Relaxed structures from a DFT study of gaseous Ru(EtCp)Me(CO); name: carbonyl(ethylcyclopentadienyl)(methyl)ruthenium

They can include metastable forms and fragments. An ion may have rearranged or come apart. Learned potentials proposed many of the starting structures.

The neutral form of Ru(EtCp)Me(CO) (9 C, 12 H, 1 O and 1 Ru atoms, singlet), relaxed in ωB97X-D3(BJ):
23
pbc="F F F"
Ru -0.408 -0.912 0.881
C 1.652 -0.131 0.882
C 0.795 0.707 0.111
C 0.949 1.048 -1.345
C -0.369 1.262 -2.084
C -0.222 1.203 1.009
C 0.065 0.743 2.341
C 1.175 -0.121 2.244
H 2.524 -0.668 0.51
H 1.527 0.244 -1.829
H 1.57 1.959 -1.413
H -0.187 1.485 -3.147
H -0.937 2.107 -1.663
H -0.998 0.362 -2.016
H -1.025 1.886 0.734
H -0.509 0.964 3.24
H 1.605 -0.691 3.069
C -0.407 -2.161 -0.741
H -0.226 -3.095 -0.144
H 0.443 -2.04 -1.432
H -1.324 -2.337 -1.323
C -2.277 -0.957 1.009
O -3.418 -0.858 1.108

The cation of Ru(EtCp)Me(CO) (9 C, 12 H, 1 O and 1 Ru atoms, charge +1, doublet), relaxed in ωB97X-D3(BJ):
23
pbc="F F F"
Ru -0.332 -0.533 1.289
C 1.656 0.179 0.655
C 0.598 0.718 -0.164
C 0.498 0.611 -1.658
C -0.917 0.506 -2.22
C -0.207 1.564 0.708
C 0.351 1.529 2.007
C 1.473 0.638 1.983
H 2.449 -0.482 0.308
H 1.107 -0.243 -1.99
H 0.993 1.514 -2.058
H -0.893 0.575 -3.317
H -1.571 1.316 -1.858
H -1.378 -0.459 -1.962
H -1.071 2.151 0.399
H -0.047 2.031 2.89
H 2.09 0.372 2.843
C 0.056 -2.297 0.344
H 0.143 -2.786 1.353
H 1.022 -2.373 -0.169
H -0.722 -2.807 -0.236
C -2.129 -0.804 0.64
O -3.169 -0.922 0.212

The anion of Ru(EtCp)Me(CO) (9 C, 12 H, 1 O and 1 Ru atoms, charge -1, doublet), relaxed in ωB97X-D3(BJ):
23
pbc="F F F"
Ru -0.52 -0.934 0.877
C 1.607 -0.1 0.945
C 0.824 0.788 0.139
C 1.067 1.081 -1.319
C -0.209 1.367 -2.112
C -0.191 1.345 0.968
C -0.052 0.779 2.278
C 1.07 -0.104 2.274
H 2.464 -0.676 0.594
H 1.583 0.213 -1.762
H 1.764 1.936 -1.412
H 0.013 1.523 -3.182
H -0.715 2.273 -1.74
H -0.909 0.525 -2.006
H -0.949 2.065 0.661
H -0.682 1.006 3.139
H 1.463 -0.653 3.129
C -0.548 -2.129 -0.873
H -0.321 -3.179 -0.594
H 0.238 -1.814 -1.59
H -1.506 -2.157 -1.425
C -2.194 -1.443 1.346
O -3.295 -1.711 1.665
